Relaxed structures: InAs0.5625P0.4375/In0.6875Al0.3125As on InP(001)

Each layer is strained to the substrate's lattice, and an alloy is one quasirandom cell.

A superlattice of the two layers (Al6As39In42P9), relaxed in r2SCAN:
96
Lattice="8.3226 0 0 0 8.3226 0 0 0 36.4164" pbc="T T T"
In 0.012 4.168 0.71
In 4.152 4.154 0.744
In 4.192 0.005 0.807
In 8.291 8.313 0.814
As 2.075 4.168 2.313
As 6.25 4.168 2.277
As 2.085 8.316 2.34
P 6.237 8.312 2.308
In 6.244 2.045 3.793
In 6.212 6.273 3.826
In 2.078 2.087 3.878
In 2.12 6.237 3.908
As 4.191 2.08 5.395
As 8.293 2.076 5.401
P 4.194 6.246 5.373
As 8.299 6.246 5.393
In 4.213 4.215 6.898
In 4.208 8.273 6.906
In 8.27 4.164 6.954
In 8.276 8.32 6.964
As 2.097 4.179 8.436
P 6.224 4.179 8.445
As 2.097 8.307 8.442
P 6.225 8.307 8.451
In 6.201 2.087 9.889
In 6.241 6.239 9.938
In 2.126 2.081 9.979
In 2.077 6.244 10.027
P 4.192 2.08 11.441
P 4.187 6.245 11.438
As 8.296 2.089 11.459
P 8.293 6.238 11.452
In 4.178 4.165 12.894
In 4.212 8.322 12.904
In 8.308 4.214 12.985
In 8.266 8.275 12.964
As 2.099 8.306 14.427
As 2.119 4.187 14.493
As 6.204 4.183 14.525
P 6.217 8.305 14.457
In 6.216 2.013 15.972
In 2.105 2.056 15.99
In 6.169 6.317 16.034
In 2.156 6.279 16.056
As 8.318 2.055 17.503
As 8.318 6.27 17.512
As 4.164 1.963 17.591
P 4.168 6.363 17.618
In 4.166 4.195 18.981
In 8.318 4.159 19.021
Al 4.157 8.285 19.022
In 0.008 0.003 19.105
As 6.111 0.006 20.508
As 2.215 8.317 20.529
As 6.23 4.15 20.551
As 2.093 4.161 20.551
In 2.133 2.082 22.113
In 6.19 2.075 22.113
In 2.125 6.237 22.114
In 6.203 6.243 22.073
As 8.322 2.073 23.617
As 8.305 6.249 23.591
As 4.187 6.135 23.715
As 4.163 2.182 23.759
Al 4.181 4.179 25.184
In 8.296 4.176 25.174
In 4.185 8.302 25.17
In 8.294 8.308 25.167
As 2.187 4.263 26.607
As 6.128 4.161 26.701
As 2.078 8.221 26.679
As 6.239 0.001 26.774
In 2.12 2.092 28.078
Al 6.205 2.088 28.083
Al 2.115 6.232 28.075
Al 6.209 6.234 28.078
As 8.223 2.107 29.448
As 0.002 6.211 29.353
As 4.162 6.33 29.483
As 4.265 1.99 29.577
In 8.302 8.295 30.941
In 4.177 4.182 31.008
In 8.307 4.187 31.001
Al 4.182 8.3 30.98
As 2.171 8.32 32.391
As 6.15 8.297 32.44
As 2.077 4.159 32.542
As 6.246 4.178 32.573
In 2.091 2.031 34.045
In 6.233 2.041 34.049
In 2.1 6.287 34.041
In 6.225 6.275 34.087
As 0.001 2.038 35.61
As 4.162 2.057 35.623
As 0.013 6.283 35.604
As 4.15 6.262 35.643
